Relaxed structures: Fm-3m HoTe(100) on I4/mcm TlInTe2(211)

8 cells of HoTe(100) on 2 of TlInTe2(211), with [010] along [11-3]; the film is strained by +3.4% and +1.8% in the plane and −0.5% along its normal. The learned potential PET-MAD placed the film on the substrate, for up to three pairs of terminations. DFT then relaxed up to 6 Å on each side of the interface, with the rest of the substrate held and the rest of the film rigid, and the same atoms of each slab alone.

The interface (32 Ho, 28 In, 88 Te and 28 Tl atoms), relaxed in r2SCAN+rVV10:
176
Lattice="5.5734 11.0895 0 -8.4961 11.0895 0 0 0 48" pbc="T T F"
Tl -1.837 10.314 7.03
Tl -3.299 21.403 7.03
Te -5.624 15.537 7.093
Te 1.411 15.537 7.093
Te -0.212 7.423 7.482
Te -5.548 10.788 7.511
Te 1.487 10.788 7.511
Te -1.674 18.513 7.482
In -1.547 5.115 7.693
In -3.008 16.204 7.693
Te -0.402 2.616 8.253
Te -1.863 13.706 8.253
In -4.651 13.283 8.448
In 2.384 13.282 8.448
Tl -4.056 7.824 8.552
Tl 2.979 7.824 8.552
Tl 1.361 5.106 10.152
In -6.428 10.7 10.2
In 0.607 10.7 10.2
Tl -0.1 16.195 10.152
Te -2.193 10.346 10.44
Te 4.842 10.346 10.44
Te -2.193 5.615 10.877
Te -3.654 16.705 10.877
Te -5.51 13.178 11.156
Te 1.525 13.178 11.156
Te -5.502 8.445 11.624
Te 1.533 8.445 11.624
Tl -0.532 2.538 11.859
In -1.263 8.083 11.859
Tl -1.994 13.628 11.859
In -2.724 19.173 11.859
In -3.121 5.481 13.546
Tl -3.852 11.026 13.546
Tl 3.183 11.026 13.546
In -4.582 16.571 13.546
Te 1.118 5.119 13.782
Te -0.344 16.208 13.782
Te -7.369 11.483 14.252
Te -0.334 11.483 14.252
Te -2.192 7.967 14.529
Te -3.653 19.056 14.529
Te -2.183 3.242 14.999
Te -3.644 14.331 14.999
Tl -5.709 8.424 15.234
Tl 1.325 8.424 15.234
In -6.44 13.969 15.234
In 0.595 13.969 15.234
Tl -0.532 5.822 16.922
In -8.298 11.367 16.922
In -1.263 11.367 16.922
Tl -1.994 16.912 16.922
Te -4.059 11.005 17.157
Te 2.975 11.005 17.157
Te -4.05 6.28 17.627
Te 2.985 6.28 17.627
Te 1.127 2.763 17.904
Te -0.334 13.853 17.904
Te -0.325 9.128 18.374
Te -1.786 20.217 18.374
Tl -2.39 3.22 18.609
In -3.121 8.765 18.609
In 3.914 8.765 18.609
Tl -3.852 14.31 18.609
In 2.056 6.163 20.297
Tl -5.709 11.708 20.297
Tl 1.325 11.708 20.297
In 0.595 17.253 20.297
Te -0.74 5.801 20.532
Te -2.202 16.891 20.532
Te -0.731 1.076 21.002
Te -2.192 12.166 21.002
Te -4.05 8.649 21.279
Te 2.985 8.649 21.279
Te -5.502 15.014 21.75
Te 1.533 15.014 21.75
In 0.198 3.562 21.985
Tl -0.532 9.106 21.985
In -1.263 14.651 21.985
Tl -1.994 20.196 21.985
Tl -2.39 6.505 23.672
Te -5.937 11.847 23.675
In -3.121 12.049 23.672
In 3.914 12.049 23.672
Tl -3.852 17.594 23.672
Te 1.129 11.684 23.954
Te 1.221 6.93 24.424
Te -0.442 18.021 24.614
Te -0.705 3.423 24.695
Te -2.143 14.504 24.697
Te -2.173 9.77 25.043
Te 4.884 9.747 25.102
Tl 1.321 15.07 25.17
In 2.06 9.434 25.338
Tl -5.589 14.712 25.311
In -5.201 9.716 25.673
Tl -0.491 12.161 26.882
Tl 0.417 1.348 26.982
In 0.221 6.807 27.038
Te -2.55 6.564 27.064
In -1.089 17.574 27.308
Te -4.665 12.396 27.787
Te 1.191 9.309 28.066
Te 2.808 12.589 28.192
Te -3.834 17.163 28.245
Tl -3.609 20.47 28.243
Tl -2.545 9.639 28.309
Te 0.185 15.22 28.273
Te 1.035 4.513 28.481
In -1.872 4.346 28.707
Te -5.775 8.801 28.791
In -2.778 14.444 28.925
Ho -6.362 11.655 30.068
Ho 2.946 10.69 30.471
Ho 1.762 14.604 30.861
Ho -3.957 17.458 31.306
Ho 0.134 4.965 31.352
Te -2.639 6.512 31.395
Te 1.701 7.748 31.425
Te 0.203 11.945 31.363
Te -0.945 2.085 31.503
Te -3.89 10.636 31.538
Te -5.416 14.599 31.491
Ho -5.439 7.91 31.602
Te -1.131 16.186 31.565
Te -2.744 20.371 31.562
Ho -1.111 9.168 31.661
Ho -2.542 13.392 31.786
Ho -2.51 6.446 34.422
Ho 1.594 7.825 34.448
Ho 0.222 11.869 34.439
Te 1.639 14.715 34.421
Ho -1.092 2.193 34.494
Te 0.278 5 34.53
Ho -3.916 10.589 34.506
Ho -5.369 14.689 34.481
Ho -1.241 16.121 34.513
Te -4.05 17.501 34.534
Ho -2.629 20.272 34.525
Te 3.044 10.556 34.569
Te -6.766 11.934 34.622
Te -5.36 7.805 34.662
Te -1.171 9.166 34.658
Te -2.545 13.34 34.742
Te -1.113 2.255 37.46
Te -2.54 6.413 37.46
Te 1.674 7.8 37.46
Te -3.968 10.572 37.46
Te 0.246 11.958 37.46
Te -5.395 14.731 37.46
Te -1.181 16.117 37.46
Te -2.608 20.275 37.46
Ho 0.282 5.024 37.806
Ho -5.359 7.796 37.806
Ho -1.145 9.183 37.806
Ho 3.069 10.569 37.806
Ho -6.786 11.955 37.806
Ho -2.572 13.341 37.806
Ho 1.642 14.727 37.806
Ho -4 17.5 37.806
Ho -1.113 2.252 40.374
Ho -2.541 6.411 40.374
Ho 1.673 7.797 40.374
Ho -3.968 10.569 40.374
Ho 0.246 11.956 40.374
Ho -5.395 14.728 40.374
Ho -1.181 16.114 40.374
Ho -2.609 20.273 40.374
Te 0.279 5.025 40.917
Te -5.363 7.797 40.917
Te -1.149 9.183 40.917
Te 3.066 10.57 40.917
Te -6.79 11.956 40.917
Te -2.576 13.342 40.917
Te 1.638 14.728 40.917
Te -4.003 17.501 40.917

The strained slab of Fm-3m HoTe(100) alone (32 Ho and 32 Te atoms), relaxed in r2SCAN+rVV10:
64
Lattice="5.5734 11.0895 0 -8.4961 11.0895 0 0 0 23.04" pbc="T T F"
Te -0.965 2.172 6.709
Te -2.691 6.508 6.708
Te 1.822 7.717 6.709
Te -3.822 10.487 6.711
Te 0.096 12.053 6.708
Te -5.543 14.828 6.71
Te -1.035 16.031 6.709
Te -2.756 20.372 6.711
Ho 0.032 5.127 7.342
Ho -5.609 7.894 7.343
Ho -0.901 9.098 7.343
Ho 2.818 10.671 7.342
Ho -6.542 11.876 7.343
Ho -2.822 13.44 7.343
Ho 1.886 14.644 7.342
Ho -3.754 17.419 7.343
Ho -1.36 2.412 9.761
Ho -2.297 6.267 9.761
Ho 1.426 7.957 9.761
Ho -4.211 10.734 9.764
Ho 0.489 11.811 9.761
Ho -5.154 14.58 9.763
Ho -1.426 16.278 9.762
Ho -2.368 20.124 9.764
Te 0.496 4.95 10.241
Te -5.143 7.726 10.241
Te -1.367 9.274 10.242
Te 3.283 10.495 10.241
Te -7.01 12.042 10.242
Te -2.356 13.271 10.242
Te 1.42 14.819 10.242
Te -4.224 17.587 10.242
Te -1.116 2.262 12.958
Te -2.543 6.42 12.958
Te 1.671 7.806 12.958
Te -3.97 10.579 12.958
Te 0.244 11.965 12.958
Te -5.398 14.737 12.958
Te -1.184 16.124 12.958
Te -2.611 20.282 12.958
Ho 0.28 5.031 13.304
Ho -5.362 7.803 13.304
Ho -1.147 9.189 13.304
Ho 3.067 10.576 13.304
Ho -6.789 11.962 13.304
Ho -2.575 13.348 13.304
Ho 1.639 14.734 13.304
Ho -4.002 17.507 13.304
Ho -1.116 2.259 15.872
Ho -2.543 6.418 15.872
Ho 1.671 7.804 15.872
Ho -3.971 10.576 15.872
Ho 0.243 11.962 15.872
Ho -5.398 14.735 15.872
Ho -1.184 16.121 15.872
Ho -2.611 20.28 15.872
Te 0.276 5.032 16.415
Te -5.365 7.804 16.415
Te -1.151 9.19 16.415
Te 3.063 10.576 16.415
Te -6.793 11.963 16.415
Te -2.578 13.349 16.415
Te 1.636 14.735 16.415
Te -4.006 17.507 16.415
